Relaxed crystal structures

Fe3Zn (Cmmm), relaxed in r2SCAN:
{"group": "Cmmm", "cell": {"a": 2.942, "b": 4.034, "c": 8.215}, "sites": [["Fe", "2a", 0, 0, 0], ["Fe", "4l", 0, 0.5, 0.2437], ["Zn", "2d", 0, 0, 0.5]]}

HfFe3 (P63/mmc), relaxed in r2SCAN:
{"group": "P6_3/mmc", "cell": {"a": 4.931, "c": 15.926}, "sites": [["Hf", "2c", "1/3", "2/3", 0.25], ["Hf", "4f", "1/3", "2/3", 0.0371], ["Fe", "2a", 0, 0, 0], ["Fe", "2b", 0, 0, 0.25], ["Fe", "2d", "1/3", "2/3", 0.75], ["Fe", "12k", 0.1676, 0.3352, 0.6247]]}

HfFe3 (P3m1), relaxed in r2SCAN:
{"group": "P3m1", "cell": {"a": 4.915, "c": 8.003}, "sites": [["Fe", "1b", "1/3", "2/3", 0.063], ["Hf", "1b", "1/3", "2/3", 0.4291], ["Hf", "1c", "2/3", "1/3", 0.5686], ["Hf", "1c", "2/3", "1/3", 0.954], ["Fe", "1a", 0, 0, 0.0072], ["Fe", "1a", 0, 0, 0.5082], ["Fe", "3d", 0.8324, 0.1676, 0.2536], ["Fe", "3d", 0.1691, 0.8309, 0.7594]]}
